Relaxed structures from a DFT study of a free-standing (001) film of 6 cation layers cut from polar orthorhombic (Pca21) HfO2; polar axis c, with 2 × (O replaced by NH) on each face per 26 Å² cell, faces named by its polarization as cut

They can include metastable forms, forms that only their symmetry keeps from distorting, and reference structures, such as a clean host or a free molecule. Many lattices were held, and may come from another functional. Learned potentials proposed many of the starting structures, and made any amorphous part.

A film (4 H, 12 Hf, 4 N and 20 O atoms), relaxed in r2SCAN+rVV10:
40
Lattice="5.0147 0 0 0 5.2247 0 0 0 30.5" pbc="T T F"
H 4.598 1.274 6.99
H 0.421 2.695 7
N 0 1.982 7.585
O 0.018 4.593 7.957
Hf 0.966 0.682 9.131
Hf 4.049 3.314 9.127
O 2.527 1.965 9.686
O 2.496 4.584 9.821
N 0.043 2.032 10.388
O 4.957 4.645 10.517
Hf 3.557 0.769 11.292
Hf 1.435 3.328 11.3
O 2.968 2.508 12.297
O 1.999 5.135 12.299
O 4.504 0.649 13.096
O 0.467 3.259 13.095
Hf 3.944 2.425 14.113
Hf 1.041 5.041 14.096
O 2.45 1.115 14.983
O 2.528 3.724 14.981
O 0.02 1.208 15.516
O 4.958 3.817 15.515
Hf 1.437 2.506 16.384
Hf 3.548 5.115 16.402
O 2.974 1.671 17.403
O 1.999 4.28 17.403
O 0.459 2.422 18.198
O 4.508 5.02 18.198
Hf 3.943 1.6 19.198
Hf 1.05 4.158 19.206
O 2.45 0.283 19.981
N 2.55 2.895 20.11
O 5.004 0.342 20.677
O 0.019 2.961 20.81
Hf 1.543 1.613 21.371
Hf 3.474 4.245 21.367
O 2.527 0.334 22.541
N 2.509 2.945 22.913
H 2.929 2.23 23.496
H 2.093 3.651 23.51

A film (4 H, 12 Hf, 4 N and 20 O atoms), relaxed in r2SCAN+rVV10:
40
Lattice="5.0147 0 0 0 5.2247 0 0 0 31.4" pbc="T T F"
H 3.241 3.472 6.992
H 4.36 4.48 7.631
N 3.572 3.868 7.869
O 0.594 0.925 8.434
Hf 2.158 5.055 9.113
Hf 4.546 2.325 9.468
O 1.086 3.573 9.743
N 2.968 1.261 10.258
O 3.474 3.92 10.608
O 0.299 1.669 11.276
Hf 2.003 2.777 11.597
Hf 4.103 0.172 11.976
O 0.81 4.318 12.278
O 2.58 1.303 12.985
O 3.096 3.822 13.205
O 4.848 0.809 13.906
Hf 1.536 4.95 14.18
Hf 3.709 2.338 14.613
O 0.411 3.408 14.877
O 2.164 1.205 15.59
O 2.684 3.914 15.809
O 4.437 1.711 16.522
Hf 1.14 2.782 16.786
Hf 3.312 0.17 17.219
O 0.001 4.31 17.493
O 1.752 1.298 18.194
O 2.269 3.816 18.414
O 4.039 0.802 19.121
Hf 0.745 4.947 19.423
Hf 2.845 2.341 19.803
O 4.549 3.45 20.124
O 1.375 1.198 20.791
N 1.88 3.856 21.141
O 3.763 1.544 21.657
Hf 0.302 2.792 21.932
Hf 2.691 0.062 22.286
O 4.254 4.191 22.967
N 1.276 1.247 23.53
H 0.488 0.635 23.767
H 1.606 1.642 24.408
